Relaxed structures: Fm-3m Ni(111) on R-3m KTbS2(0001)

6 cells of Ni(111) on 2 of KTbS2(0001), with [1-21] along [11-20]; the film is strained by −5.0% and −5.0% in the plane and +5.5% along its normal. The learned potential PET-MAD placed the film on the substrate, for up to three pairs of terminations. DFT then relaxed up to 6 Å on each side of the interface, with the rest of the substrate held and the rest of the film rigid, and the same atoms of each slab alone.

The interface (6 K, 36 Ni, 12 S and 6 Tb atoms), relaxed in r2SCAN+rVV10:
60
Lattice="-2.0191 3.4972 0 -6.0574 -3.4972 0 0 0 48" pbc="T T F"
K -4.066 -0.017 6.562
S -6.051 -1.16 8.435
S -2.03 -1.171 8.397
Tb -4.061 -2.344 9.918
Tb -2.004 1.173 9.868
S -4.023 0.011 11.377
S -0.017 -0.008 11.379
K -6.057 -1.166 13.507
K -2.019 -1.166 13.507
S -4.038 -2.332 15.656
S -2.019 1.166 15.656
Tb -4.038 0 17.146
Tb 0 0 17.146
S -6.057 -1.166 18.635
S -2.019 -1.166 18.635
K -4.038 -2.332 20.784
K -2.019 1.166 20.784
S -6.048 -3.485 22.89
S -4.055 -0.003 22.883
Tb -6.078 -1.17 24.42
Tb -2.011 -1.154 24.372
S -2.036 1.163 25.829
S -4.031 -2.318 25.854
K -4.035 0.017 27.818
Ni -4.701 -2.556 30.933
Ni -6.721 -1.392 30.93
Ni -0.666 -0.227 30.925
Ni -2.685 -1.391 30.955
Ni -4.705 -0.225 30.983
Ni -2.684 0.94 30.957
Ni -5.372 -1.403 32.993
Ni -7.39 -0.236 32.974
Ni -3.351 -0.235 33.008
Ni -5.372 0.932 33.002
Ni -1.332 0.929 32.983
Ni -3.352 2.097 32.991
Ni -6.041 -2.574 35.044
Ni -6.043 -0.242 35.048
Ni -2.001 2.09 35.044
Ni -4.023 -1.407 35.054
Ni -2.001 -0.24 35.05
Ni -4.022 0.926 35.054
Ni -4.696 -2.571 37.105
Ni -6.715 -1.405 37.105
Ni -2.677 -1.405 37.105
Ni -4.696 -0.24 37.105
Ni -0.657 -0.24 37.105
Ni -2.677 0.926 37.105
Ni -5.369 -1.405 39.217
Ni -7.388 -0.24 39.217
Ni -3.35 -0.24 39.217
Ni -5.369 0.926 39.217
Ni -1.331 0.926 39.217
Ni -3.35 2.092 39.217
Ni -6.042 -2.571 41.328
Ni -4.023 -1.405 41.328
Ni -6.042 -0.24 41.328
Ni -2.004 -0.24 41.328
Ni -4.023 0.926 41.328
Ni -2.004 2.092 41.328

The slab of R-3m KTbS2(0001) alone (6 K, 12 S and 6 Tb atoms), relaxed in r2SCAN+rVV10:
24
Lattice="-2.0191 3.4972 0 -6.0574 -3.4972 0 0 0 34.56" pbc="T T F"
K -4.066 -0.017 6.697
S -2.03 -1.171 8.532
S -6.051 -1.16 8.57
Tb -2.004 1.173 10.003
Tb -4.061 -2.344 10.053
S -4.023 0.011 11.512
S -0.017 -0.008 11.514
K -6.057 -1.166 13.643
K -2.019 -1.166 13.643
S -4.038 -2.332 15.791
S -2.019 1.166 15.791
Tb -4.038 0 17.281
Tb 0 0 17.281
S -6.057 -1.166 18.77
S -2.019 -1.166 18.77
K -4.038 -2.332 20.919
K -2.019 1.166 20.919
S -6.042 -3.488 23.061
S -4.054 -0.009 23.059
Tb -2 -1.155 24.526
Tb -6.078 -1.178 24.572
S -2.024 1.163 26.022
S -4.032 -2.328 26.056
K -4.015 0.013 27.858

The strained slab of Fm-3m Ni(111) alone (36 Ni atoms), relaxed in r2SCAN+rVV10:
36
Lattice="-2.0191 3.4972 0 -6.0574 -3.4972 0 0 0 24" pbc="T T F"
Ni -4.704 -2.566 6.881
Ni -6.723 -1.4 6.881
Ni -2.685 -1.4 6.881
Ni -4.704 -0.234 6.881
Ni -0.666 -0.234 6.881
Ni -2.685 0.932 6.881
Ni -5.373 -1.407 8.927
Ni -7.392 -0.242 8.927
Ni -3.353 -0.242 8.927
Ni -5.373 0.924 8.927
Ni -1.334 0.924 8.927
Ni -3.353 2.09 8.927
Ni -6.044 -2.577 10.99
Ni -4.024 -1.411 10.99
Ni -6.043 -0.245 10.99
Ni -2.005 -0.245 10.99
Ni -4.024 0.92 10.99
Ni -2.005 2.086 10.99
Ni -4.701 -2.57 13.056
Ni -6.72 -1.404 13.056
Ni -2.682 -1.404 13.056
Ni -4.701 -0.239 13.056
Ni -0.663 -0.239 13.056
Ni -2.682 0.927 13.056
Ni -5.374 -1.404 15.168
Ni -7.393 -0.239 15.168
Ni -3.355 -0.239 15.168
Ni -5.374 0.927 15.168
Ni -1.336 0.927 15.168
Ni -3.355 2.093 15.168
Ni -6.047 -2.57 17.28
Ni -4.028 -1.404 17.28
Ni -6.047 -0.239 17.28
Ni -2.009 -0.239 17.28
Ni -4.028 0.927 17.28
Ni -2.009 2.093 17.28
